Relaxed structures: Zn0.875Cd0.125Se/Zn0.75Mg0.25S0.5Se0.5 on Zn0.875Cd0.125Se(001)

Each layer is strained to the substrate's lattice, and an alloy is one quasirandom cell.

Bulk Zn0.75Mg0.25S0.5Se0.5, strained in its (001) plane (4 Mg, 8 S, 8 Se and 12 Zn atoms), relaxed in r2SCAN+rVV10:
32
Lattice="8.0695 0 0 0 8.0695 0 0 0 10.8189" pbc="T T T"
Zn 3.952 4.057 0.597
Mg 4.029 8.063 0.648
Zn 0.076 4.118 0.669
Zn 0.02 7.982 0.723
Se 6.037 4.105 1.934
S 2.026 4.06 1.977
S 6.101 7.984 1.958
S 1.973 8.053 2.007
Zn 1.984 2.027 3.219
Mg 6.107 1.946 3.288
Zn 2.046 6.055 3.278
Zn 6.016 6.104 3.341
Se 3.969 1.986 4.631
S 4.01 6.086 4.583
Se 0.018 6.072 4.709
Se 0.088 1.998 4.774
Mg 4.031 4.107 5.999
Zn 0.024 4.055 6.107
Mg 3.929 7.999 6.104
Zn 0.077 8.048 6.195
Se 1.995 4.057 7.525
Se 6.091 4.052 7.505
Se 6.074 8.05 7.529
S 1.973 8.045 7.571
Zn 2.045 1.973 8.836
Zn 6.015 2.032 8.888
Zn 6.077 6.035 8.944
Zn 1.99 6.093 8.891
S 4.012 2.068 10.141
S 4.009 6.014 10.122
Se 0.015 2.002 10.221
S 0.025 6.066 10.188

A superlattice of the two layers (3 Cd, 6 Mg, 12 S, 36 Se and 39 Zn atoms), relaxed in r2SCAN:
96
Lattice="8.0695 0 0 0 8.0695 0 0 0 33.3454" pbc="T T T"
Cd 4.04 4.099 0.671
Zn 4.01 7.991 0.704
Zn 0.017 4.06 0.766
Zn 0.02 8.045 0.758
Se 6.036 8.048 2.133
Se 6.139 4.045 2.234
Se 1.948 4.06 2.239
Se 2.03 8.033 2.159
Zn 2.014 1.994 3.538
Zn 6.055 1.987 3.567
Zn 2.004 6.07 3.625
Zn 6.069 6.074 3.61
Se 0.019 2.002 4.949
Se 4.015 2.013 4.946
Se 4.037 6.049 5.006
Se 0 6.055 5.025
Zn 0.024 0.023 6.374
Zn 4.008 0.02 6.378
Zn 0.026 4.001 6.381
Zn 4.008 4.007 6.385
Se 6.06 0.096 7.705
Se 6.054 3.917 7.729
Se 2.013 4.031 7.835
Se 2.003 8.069 7.804
Zn 1.994 1.996 9.23
Zn 6.078 1.991 9.228
Zn 1.99 6.07 9.23
Cd 6.076 6.052 9.229
Se 4.039 1.911 10.58
Se 8.068 2.015 10.677
Se 3.927 6.15 10.696
Se 0.103 6.051 10.787
Zn 0.014 0.029 12.136
Zn 4.019 0.03 12.139
Zn 0.024 4.005 12.128
Cd 4.027 3.994 12.155
Se 6.053 0.014 13.543
Se 2.014 0.034 13.559
Se 6.175 4.024 13.636
Se 1.904 4.008 13.663
Zn 1.986 1.992 15.025
Zn 6.08 2 15.011
Zn 1.99 6.081 14.951
Zn 6.081 6.073 14.972
Se 4.02 6.024 16.311
Se 4.031 2.048 16.37
Se 0.017 6.087 16.394
Se 0.001 1.992 16.458
Zn 0.069 4.067 17.782
Zn 3.963 4.059 17.758
Mg 4.023 8.046 17.847
Zn 0.019 8.045 17.858
S 2.017 4.053 19.117
Se 6.05 4.11 19.089
S 6.111 7.996 19.121
S 1.959 8.065 19.17
Zn 1.986 2.035 20.394
Mg 6.099 1.955 20.441
Zn 2.033 6.053 20.423
Zn 6.028 6.113 20.5
S 4.008 6.088 21.721
Se 3.975 1.991 21.795
Se 0.078 1.999 21.928
Se 0.022 6.075 21.868
Mg 4.027 4.121 23.144
Mg 3.948 7.989 23.248
Zn 0.021 4.055 23.255
Zn 0.082 8.052 23.352
Se 6.084 4.057 24.648
Se 1.997 4.061 24.665
S 1.988 8.047 24.71
Se 6.079 8.051 24.68
Zn 2.05 1.977 25.973
Zn 6.011 2.039 26.033
Zn 1.991 6.094 26.03
Zn 6.076 6.034 26.09
S 4.009 2.065 27.292
S 4.005 6.015 27.271
S 0.029 6.061 27.335
Se 0.018 2.011 27.364
Zn 3.947 4.057 28.568
Mg 4.015 8.059 28.62
Zn 0.082 4.119 28.651
Zn 0.021 7.985 28.679
Se 6.026 4.116 29.908
S 6.101 7.997 29.907
S 2.038 4.061 29.976
S 1.964 8.053 29.976
Zn 1.986 2.012 31.21
Mg 6.102 1.951 31.241
Zn 2.047 6.075 31.28
Zn 6.005 6.129 31.303
Se 3.981 1.896 32.608
S 4.022 6.176 32.567
Se 0.07 2.024 32.74
Se 8.069 6.051 32.672
